Relaxed surfaces of Ru5Hf2Ga2 (Cmcm)

Miller indices refer to the conventional cell with roughly a = 4.3 Å, b = 28.4 Å, c = 4.3 Å. A slab's termination, or an adsorbate's site, needn't be the most stable one. Unless it was free, the lattice is the bulk crystal's, which may come from another functional.

A (191) slab with O added as an adsorbate (Ga16Hf16ORu40), relaxed in RPBE with the first 36 atoms held:
73
Lattice="6.2775 0 0 1.5522 20.0916 0 0 0 21.8037" pbc="T T F"
Ga 3.928 4.255 6.019
Hf 0.773 4.26 6.131
Hf 0.822 8.604 6.074
Ru 2.499 6.503 6.205
Ru 5.358 6.526 6.235
Ga 3.903 8.765 6.153
Ga 5.468 19.901 6.194
Ru 2.439 2.045 6.279
Ru 5.398 2.048 6.268
Hf 2.331 19.868 6.29
Ga 5.465 15.296 6.359
Hf 2.333 15.455 6.418
Ru 4.026 17.611 6.412
Ru 6.905 17.615 6.41
Ru 5.564 10.816 6.619
Ru 2.283 10.88 6.738
Ru 3.897 12.994 6.677
Ru 7.037 13.012 6.671
Ga 0.806 6.501 8.232
Ru 2.346 4.34 8.329
Ru 5.5 4.352 8.34
Ga 0.776 2.087 8.373
Hf 3.884 6.596 8.399
Hf 3.928 2.089 8.461
Ru 5.656 8.774 8.472
Ru 2.153 8.852 8.542
Ga 2.326 17.733 8.523
Ru 7.055 19.948 8.462
Ru 3.886 19.952 8.463
Ru 3.864 15.499 8.602
Ru 7.059 15.494 8.597
Hf 5.467 17.731 8.622
Ru 4.023 10.907 8.711
Ga 2.329 13.268 8.745
Ru 6.901 11.02 8.774
Hf 5.443 13.366 8.78
Hf 0.805 4.278 10.539
Ru 5.621 6.629 10.531
Ga 3.919 4.352 10.57
Ru 2.225 6.741 10.595
Hf 2.333 20.012 10.576
Ga 5.472 20.014 10.695
Ru 2.397 2.132 10.755
Ru 5.454 2.136 10.757
Ru 4.095 8.804 10.768
Ru 6.868 8.873 10.836
Hf 2.361 11.059 10.898
Hf 2.321 15.578 10.868
Ga 5.473 15.598 10.941
Ru 3.928 17.824 10.884
Ru 7.01 17.827 10.885
Ru 3.899 13.315 10.972
Ru 7.028 13.306 10.961
Ga 5.444 11.152 11.073
Ru 5.453 4.642 12.641
Ru 2.383 4.656 12.637
Ru 3.962 6.779 12.567
Ru 0.681 6.819 12.684
Ru 2.012 0.035 12.878
Ru 5.828 0.032 12.879
Hf 3.917 2.017 13.015
Ga 0.786 2.471 12.955
Ru 3.868 15.613 13.036
Ru 7.07 15.612 13.048
Ga 2.341 8.88 13.143
Ru 0.907 11.131 13.069
Ru 3.735 11.148 13.095
Ga 2.333 17.72 13.119
Hf 5.471 18.075 13.115
Hf 5.431 9.057 13.228
Hf 5.475 13.375 13.164
Ga 2.322 13.449 13.268
O 3.921 0.036 13.988

A (191) slab with O added as an adsorbate (Ga16Hf16ORu40), relaxed in RPBE with the first 36 atoms held:
73
Lattice="6.2775 0 0 1.5522 20.0916 0 0 0 21.8037" pbc="T T F"
Ga 3.928 4.255 6.019
Hf 0.773 4.26 6.131
Hf 0.822 8.604 6.074
Ru 2.499 6.503 6.205
Ru 5.358 6.526 6.235
Ga 3.903 8.765 6.153
Ga 5.468 19.901 6.194
Ru 2.439 2.045 6.279
Ru 5.398 2.048 6.268
Hf 2.331 19.868 6.29
Ga 5.465 15.296 6.359
Hf 2.333 15.455 6.418
Ru 4.026 17.611 6.412
Ru 6.905 17.615 6.41
Ru 5.564 10.816 6.619
Ru 2.283 10.88 6.738
Ru 3.897 12.994 6.677
Ru 7.037 13.012 6.671
Ga 0.806 6.501 8.232
Ru 2.346 4.34 8.329
Ru 5.5 4.352 8.34
Ga 0.776 2.087 8.373
Hf 3.884 6.596 8.399
Hf 3.928 2.089 8.461
Ru 5.656 8.774 8.472
Ru 2.153 8.852 8.542
Ga 2.326 17.733 8.523
Ru 7.055 19.948 8.462
Ru 3.886 19.952 8.463
Ru 3.864 15.499 8.602
Ru 7.059 15.494 8.597
Hf 5.467 17.731 8.622
Ru 4.023 10.907 8.711
Ga 2.329 13.268 8.745
Ru 6.901 11.02 8.774
Hf 5.443 13.366 8.78
Hf 0.796 4.288 10.532
Ga 3.909 4.388 10.546
Ru 5.623 6.639 10.531
Ru 2.229 6.748 10.583
Ru 2.385 2.156 10.728
Ru 5.457 2.159 10.73
Ru 4.09 8.813 10.738
Hf 2.33 20.001 10.668
Ru 6.86 8.876 10.84
Hf 2.318 15.555 10.841
Ru 3.91 17.777 10.832
Ru 7.022 17.78 10.833
Ga 5.47 19.997 10.795
Hf 2.363 11.051 10.9
Ga 5.47 15.561 10.926
Ru 3.9 13.307 10.971
Ru 7.023 13.297 10.961
Ga 5.445 11.154 11.072
Ru 3.959 6.895 12.577
Ru 2.338 4.757 12.696
Ru 5.446 4.753 12.686
Ru 0.701 6.839 12.663
Ga 0.777 2.266 12.88
Ru 3.731 20.052 12.895
Ru 7.205 20.051 12.897
Hf 3.912 2.079 12.951
Ru 3.816 15.59 13.023
Ru 7.115 15.591 13.034
Hf 5.467 17.864 13.01
Ru 0.904 11.149 13.074
Ru 3.746 11.173 13.101
Ga 2.329 17.778 13.115
Ga 2.328 8.928 13.181
Hf 5.428 9.089 13.231
Hf 5.472 13.391 13.173
Ga 2.32 13.413 13.29
O 3.897 3.898 13.819
